Relaxed structures from a DFT study of SiH3SiH2 adsorbed on Si-terminated HfSi(210) (axes b < c < a)

They can include metastable forms and reference structures, such as a clean host or a free molecule. Learned potentials proposed many of the starting structures, and made any amorphous part.

A slab (H5Hf24Si26), relaxed in rev-vdW-DF2 with the first 20 atoms held:
55
Lattice="11.48 0 0 -4.7718 9.3161 0 0 0 22.5" pbc="T T F"
Si 0.788 1.233 6
Si 4.815 4.577 6
Si -1.598 5.891 6
Si 2.429 9.235 6
Hf 9.566 1.217 6.156
Hf 3.223 2.393 6.156
Hf 7.18 5.875 6.156
Hf 0.837 7.051 6.156
Hf 6.514 2.595 6.669
Hf 0.172 3.771 6.669
Hf 4.129 7.253 6.669
Hf -2.214 8.428 6.669
Si 4.923 0.411 6.825
Si 8.95 3.754 6.825
Si 2.537 5.069 6.825
Si 6.564 8.412 6.825
Si 2.329 3.303 8.543
Si 7.395 4.618 8.543
Si -0.057 7.961 8.543
Si 5.009 9.276 8.543
Hf 0.734 1.106 8.749
Hf 4.685 4.631 8.744
Hf 2.302 9.256 8.728
Hf -1.658 5.758 8.762
Hf 4.02 1.327 9.232
Hf 1.641 6.001 9.241
Hf 6.782 7.145 9.238
Si 6.466 2.513 9.339
Hf 9.197 2.48 9.262
Si -2.32 8.408 9.342
Si 0.077 3.765 9.35
Si 4.053 7.197 9.37
Si 4.955 3.292 11.117
Hf 2.251 3.352 11.226
Hf -0.161 7.995 11.178
Hf 4.974 9.203 11.19
Si -0.122 2.074 11.327
Hf 7.349 4.473 11.305
Si 2.554 7.969 11.348
Si -2.551 6.725 11.354
Hf 1.586 0.062 11.619
Hf -0.802 4.73 11.632
Hf 6.75 1.249 11.655
Hf 4.323 5.87 11.672
Si 3.975 1.185 12.05
Si 6.631 7.232 12.018
Si 9.103 2.503 12.073
Si 1.556 5.874 12.052
H 7.032 4.683 13.244
Si 4.159 3.817 13.545
H 6.484 1.546 13.599
Si 6.458 3.193 13.65
H 4.317 5.42 13.68
H 3.155 3.582 14.641
H 7.104 3.215 15.007

A slab (H5Hf24Si26), relaxed in rev-vdW-DF2 with the first 20 atoms held:
55
Lattice="11.48 0 0 -4.7718 9.3161 0 0 0 22.5" pbc="T T F"
Si 0.788 1.233 6
Si 4.815 4.577 6
Si -1.598 5.891 6
Si 2.429 9.235 6
Hf 9.566 1.217 6.156
Hf 3.223 2.393 6.156
Hf 7.18 5.875 6.156
Hf 0.837 7.051 6.156
Hf 6.514 2.595 6.669
Hf 0.172 3.771 6.669
Hf 4.129 7.253 6.669
Hf -2.214 8.428 6.669
Si 4.923 0.411 6.825
Si 8.95 3.754 6.825
Si 2.537 5.069 6.825
Si 6.564 8.412 6.825
Si 2.329 3.303 8.543
Si 7.395 4.618 8.543
Si -0.057 7.961 8.543
Si 5.009 9.276 8.543
Hf 0.756 1.093 8.747
Hf -1.641 5.759 8.739
Hf 2.301 9.272 8.746
Hf 4.68 4.609 8.763
Hf 9.177 2.489 9.237
Hf 1.639 6.008 9.244
Hf 6.795 7.138 9.242
Hf 4.018 1.331 9.258
Si 4.07 7.18 9.346
Si 6.438 2.525 9.356
Si 0.088 3.742 9.366
Si -2.305 8.391 9.356
Hf 7.383 4.524 11.186
Hf -0.122 7.933 11.17
Hf 5.005 9.178 11.183
Si -0.162 2.033 11.273
Hf 2.193 3.346 11.317
Si 4.967 3.33 11.347
Si -2.532 6.721 11.337
Si 2.597 8.011 11.322
Hf 6.811 1.265 11.62
Hf 4.374 5.913 11.622
Hf 1.603 0.073 11.671
Hf -0.756 4.761 11.651
Si 4.142 1.106 12.023
Si 9.076 2.542 12.048
Si 1.651 5.938 12.029
Si 6.668 7.2 12.071
Si 2.532 1.907 13.564
H -0.625 4.622 13.638
H 1.643 0.592 13.686
Si 0.785 3.804 13.762
H 0.163 2.637 14.506
H 1.417 4.645 14.826
H 3.063 1.942 14.963

A slab (H5Hf24Si26), relaxed in rev-vdW-DF2 with the first 20 atoms held:
55
Lattice="11.48 0 0 -4.7718 9.3161 0 0 0 22.5" pbc="T T F"
Si 0.788 1.233 6
Si 4.815 4.577 6
Si -1.598 5.891 6
Si 2.429 9.235 6
Hf 9.566 1.217 6.156
Hf 3.223 2.393 6.156
Hf 7.18 5.875 6.156
Hf 0.837 7.051 6.156
Hf 6.514 2.595 6.669
Hf 0.172 3.771 6.669
Hf 4.129 7.253 6.669
Hf -2.214 8.428 6.669
Si 4.923 0.411 6.825
Si 8.95 3.754 6.825
Si 2.537 5.069 6.825
Si 6.564 8.412 6.825
Si 2.329 3.303 8.543
Si 7.395 4.618 8.543
Si -0.057 7.961 8.543
Si 5.009 9.276 8.543
Hf 2.298 9.274 8.741
Hf 0.738 1.11 8.757
Hf 4.688 4.629 8.751
Hf -1.658 5.767 8.771
Hf 4.024 1.332 9.221
Hf 9.169 2.477 9.242
Hf 1.64 5.997 9.241
Hf 6.783 7.149 9.248
Si 0.067 3.762 9.344
Si -2.313 8.414 9.345
Si 6.44 2.536 9.37
Si 4.05 7.198 9.36
Hf 2.248 3.355 11.179
Hf -0.143 7.997 11.179
Hf 4.997 9.184 11.174
Si 4.909 3.306 11.272
Hf 7.305 4.527 11.32
Si 2.565 7.987 11.348
Si -0.068 2.064 11.356
Si -2.526 6.731 11.392
Hf 1.628 0.082 11.63
Hf -0.764 4.752 11.622
Hf 6.742 1.243 11.673
Hf 4.378 5.896 11.664
Si 9.133 2.5 11.94
Si 6.683 7.291 12.002
Si 3.996 1.207 12.054
Si 1.609 5.865 12.064
Si 7.583 3.078 13.585
H 6.627 1.792 13.654
H 4.522 5.848 13.651
Si 5.926 5 13.773
H 5.315 3.844 14.551
H 6.573 5.858 14.816
H 8.162 3.028 14.963

A slab (H5Hf24Si26), relaxed in rev-vdW-DF2 with the first 20 atoms held:
55
Lattice="11.48 0 0 -4.7718 9.3161 0 0 0 22.5" pbc="T T F"
Si 0.788 1.233 6
Si 4.815 4.577 6
Si -1.598 5.891 6
Si 2.429 9.235 6
Hf 9.566 1.217 6.156
Hf 3.223 2.393 6.156
Hf 7.18 5.875 6.156
Hf 0.837 7.051 6.156
Hf 6.514 2.595 6.669
Hf 0.172 3.771 6.669
Hf 4.129 7.253 6.669
Hf -2.214 8.428 6.669
Si 4.923 0.411 6.825
Si 8.95 3.754 6.825
Si 2.537 5.069 6.825
Si 6.564 8.412 6.825
Si 2.329 3.303 8.543
Si 7.395 4.618 8.543
Si -0.057 7.961 8.543
Si 5.009 9.276 8.543
Hf 0.733 1.112 8.747
Hf -1.641 5.761 8.749
Hf 4.686 4.601 8.752
Hf 2.288 9.264 8.781
Hf 4.023 1.351 9.226
Hf 9.179 2.485 9.248
Hf 6.795 7.144 9.238
Si 0.079 3.755 9.349
Hf 1.644 6 9.254
Si 4.08 7.172 9.328
Si 6.453 2.522 9.372
Si -2.316 8.42 9.371
Hf 2.242 3.336 11.179
Hf 7.375 4.519 11.191
Hf 4.995 9.17 11.188
Si 4.974 3.355 11.33
Si -2.558 6.687 11.285
Si 2.601 7.949 11.253
Hf -0.194 7.998 11.259
Si -0.144 2.057 11.355
Hf -0.799 4.718 11.625
Hf 4.358 5.907 11.62
Hf 1.632 0.072 11.712
Hf 6.732 1.213 11.721
Si 3.968 1.313 11.982
Si 6.662 7.167 12.05
Si 9.049 2.538 12.067
Si 1.612 5.824 12.061
Si 1.289 8.421 13.377
H 6.554 0.622 13.673
Si -1.366 8.428 13.742
H -2.917 8.925 13.656
H -1.672 7.153 14.487
H 1.834 7.792 14.619
H 3.867 0.089 14.796

A slab (H5Hf24Si26), relaxed in rev-vdW-DF2 with the first 20 atoms held:
55
Lattice="11.48 0 0 -4.7718 9.3161 0 0 0 22.5" pbc="T T F"
Si 0.788 1.233 6
Si 4.815 4.577 6
Si -1.598 5.891 6
Si 2.429 9.235 6
Hf 9.566 1.217 6.156
Hf 3.223 2.393 6.156
Hf 7.18 5.875 6.156
Hf 0.837 7.051 6.156
Hf 6.514 2.595 6.669
Hf 0.172 3.771 6.669
Hf 4.129 7.253 6.669
Hf -2.214 8.428 6.669
Si 4.923 0.411 6.825
Si 8.95 3.754 6.825
Si 2.537 5.069 6.825
Si 6.564 8.412 6.825
Si 2.329 3.303 8.543
Si 7.395 4.618 8.543
Si -0.057 7.961 8.543
Si 5.009 9.276 8.543
Hf 0.736 1.113 8.747
Hf -1.63 5.758 8.737
Hf 4.684 4.614 8.755
Hf 2.292 9.259 8.763
Hf 4.024 1.348 9.232
Hf 9.176 2.485 9.242
Si 6.451 2.521 9.345
Hf 1.645 5.993 9.257
Hf 6.795 7.165 9.268
Si -2.296 8.425 9.349
Si 0.081 3.748 9.366
Si 4.063 7.184 9.367
Si -2.56 6.704 11.146
Hf 2.236 3.326 11.183
Hf 7.363 4.498 11.177
Hf 4.97 9.195 11.194
Si 4.945 3.322 11.344
Hf -0.189 7.951 11.285
Si -0.159 2.071 11.354
Si 2.548 7.968 11.382
Hf 6.735 1.251 11.627
Hf 4.325 5.886 11.63
Hf 1.578 0.093 11.653
Hf -0.825 4.771 11.688
Si 3.976 1.227 12.023
Si 1.646 5.803 12.048
Si 9.024 2.527 12.053
Si 6.633 7.162 12.131
H -0.417 8.173 13.239
H -1.223 5.061 13.616
Si -1.051 6.717 13.664
H -2.971 9.164 13.7
Si -3.263 7.606 13.887
H -0.323 6.681 14.979
H 7.489 7.682 15.202
